Relaxed point defects in TeW2Mg3O12 (P2/c)

Each is one defect in a periodic cell, named by the atoms that it adds and removes. Nearby atoms may have rearranged, and its site needn't be the most stable one. Unless it was free, the lattice is the bulk crystal's, which may come from another functional.

One O vacancy (Mg24O95Te8W16), relaxed in HSE06:
143
Lattice="9.383 -5.6597 -0.0654 18.7661 0 -0.1309 -0.285 0 14.8641" pbc="T T T"
O 8.372 -0.654 0.212
O 13.034 -0.616 0.182
O 17.791 -0.597 0.179
O 3.677 -0.588 0.253
O 8.161 -3.552 0.438
O 17.554 -3.591 0.374
O 22.242 -3.564 0.355
O 12.912 -3.526 0.485
W 9.399 -4.638 1.117
W 14.161 -4.617 1.149
W 18.804 -4.626 1.089
W 23.48 -4.62 1.065
Mg 16.471 -1.802 1.143
Mg 21.109 -1.821 1.117
Mg 7.049 -1.858 1.22
Mg 11.734 -1.841 1.212
O 19.955 -3.517 1.832
O 5.877 -3.507 1.924
O 10.57 -3.519 1.863
O 15.308 -3.498 1.879
O 15.037 -0.605 2.031
O 0.993 -0.584 2.14
O 5.67 -0.598 2.101
O 10.347 -0.611 2.062
O 22.415 -5.063 2.647
O 8.344 -5.055 2.73
O 13.058 -5.053 2.721
O 17.733 -5.061 2.677
O 17.539 -2.11 2.823
O 3.452 -2.109 2.918
O 8.136 -2.11 2.895
O 12.835 -2.115 2.876
Mg 11.65 -3.671 3.625
Mg 16.381 -3.635 3.618
Mg 21.038 -3.648 3.568
Te 14.016 -0.909 3.627
Te 18.711 -0.89 3.578
Mg 6.983 -3.663 3.664
Te 4.622 -0.903 3.692
Te 9.315 -0.908 3.656
O 19.878 -2.109 4.343
O 5.802 -2.11 4.444
O 10.497 -2.111 4.41
O 15.2 -2.102 4.398
O 14.993 -5.051 4.536
O 19.675 -5.058 4.501
O 24.36 -5.045 4.456
O 10.296 -5.046 4.551
O 8.286 -0.589 5.247
O 12.979 -0.588 5.214
O 17.663 -0.577 5.153
O 22.13 -3.479 5.3
O 3.594 -0.584 5.276
O 8.064 -3.478 5.394
O 12.762 -3.483 5.374
O 17.458 -3.485 5.363
W 23.286 -4.591 6.034
Mg 20.962 -1.814 6.008
W 9.211 -4.599 6.141
W 13.925 -4.59 6.113
W 18.608 -4.61 6.091
Mg 6.888 -1.816 6.111
Mg 11.59 -1.837 6.083
Mg 16.316 -1.807 6.071
O 19.857 -3.565 6.798
O 15.159 -3.535 6.837
O 5.761 -3.534 6.877
O 10.458 -3.538 6.852
O 14.972 -0.589 7.044
O 19.636 -0.618 6.98
O 5.574 -0.58 7.125
O 10.276 -0.619 7.109
O 22.296 -5.026 7.542
O 8.188 -5.026 7.608
O 12.902 -5.015 7.61
O 17.608 -5.04 7.597
O 3.318 -2.068 7.903
O 8.015 -2.082 7.868
O 12.718 -2.075 7.876
O 17.397 -2.044 7.85
W 13.984 -1.01 8.539
W 18.698 -1.004 8.537
Mg 6.871 -3.804 8.614
Mg 11.571 -3.801 8.609
Mg 16.294 -3.783 8.597
Mg 20.974 -3.807 8.559
W 4.544 -1 8.616
W 9.258 -1.047 8.594
O 19.82 -2.163 9.264
O 15.112 -2.121 9.321
O 19.592 -5.066 9.437
O 10.182 -5.048 9.352
O 24.275 -5.033 9.396
O 10.392 -2.154 9.408
O 5.695 -2.11 9.357
O 14.845 -4.992 9.468
O 12.895 -0.538 10.121
O 17.631 -0.533 10.144
O 22.075 -3.514 10.229
O 3.478 -0.562 10.216
O 8.175 -0.581 10.167
O 7.874 -3.507 10.276
O 17.376 -3.536 10.278
O 12.545 -3.535 10.384
Te 18.549 -4.76 11.016
Te 23.25 -4.719 10.993
Mg 20.888 -2.006 11.022
Mg 11.646 -1.776 11.012
Te 13.821 -4.72 11.065
Te 9.154 -4.62 11.065
Mg 6.788 -1.987 11.09
Mg 16.25 -1.949 11.053
O 19.74 -3.587 11.792
O 15.006 -3.516 11.817
O 5.644 -3.522 11.91
O 10.147 -0.652 11.967
O 19.579 -0.732 11.991
O 5.426 -0.574 12.028
O 14.818 -0.591 11.958
O 17.526 -5.102 12.604
O 22.193 -5.066 12.563
O 26.86 -5.138 12.561
O 12.796 -5.045 12.658
O 7.95 -2.199 12.808
O 12.577 -2.164 12.808
O 17.301 -2.205 12.791
O 22.001 -2.168 12.764
Mg 16.15 -3.817 13.466
Mg 20.81 -3.813 13.479
W 18.496 -1.065 13.456
W 13.758 -1.044 13.549
Mg 6.769 -3.883 13.55
W 9.079 -1.071 13.576
W 4.387 -1.048 13.621
Mg 11.582 -3.837 13.7
O 10.336 -2.173 14.21
O 5.635 -2.091 14.329
O 14.998 -2.093 14.26
O 19.69 -2.125 14.286
O 19.518 -5.093 14.45
O 24.184 -5.065 14.417
O 10.15 -5.027 14.476
O 14.837 -5.037 14.487
